Relaxed crystal structures

MgHgSn2As4 (I-4), relaxed in r2SCAN+rVV10:
{"group": "I-4", "cell": {"a": 6.095, "c": 11.921}, "sites": [["Mg", "2a", 0, 0, 0], ["Hg", "2c", 0, 0.5, 0.25], ["Sn", "2b", 0, 0, 0.5], ["Sn", "2d", 0, 0.5, 0.75], ["As", "8g", 0.2467, 0.2518, 0.8766]]}

HfGeTe3 (Pnma), relaxed in r2SCAN+rVV10:
{"group": "Pnma", "cell": {"a": 10.42, "b": 4.002, "c": 15.173}, "sites": [["Hf", "4c", 0.1562, 0.25, 0.0441], ["Ge", "4c", 0.0696, 0.25, 0.646], ["Te", "4c", 0.0119, 0.25, 0.8828], ["Te", "4c", 0.1698, 0.25, 0.4763], ["Te", "4c", 0.2779, 0.25, 0.2135]]}

Ag2CdSiTe4 (I-42m), relaxed in r2SCAN+rVV10:
{"group": "I-42m", "cell": {"a": 6.269, "c": 12.613}, "sites": [["Ag", "4d", 0, 0.5, 0.25], ["Cd", "2a", 0, 0, 0], ["Si", "2b", 0, 0, 0.5], ["Te", "8i", 0.2276, 0.2276, 0.3785]]}

Ag2CdSiTe4 (I-4), relaxed in r2SCAN+rVV10:
{"group": "I-4", "cell": {"a": 6.365, "c": 12.254}, "sites": [["Ag", "2a", 0, 0, 0], ["Si", "2b", 0, 0, 0.5], ["Ag", "2c", 0, 0.5, 0.25], ["Cd", "2d", 0, 0.5, 0.75], ["Te", "8g", 0.2724, 0.2643, 0.8828]]}
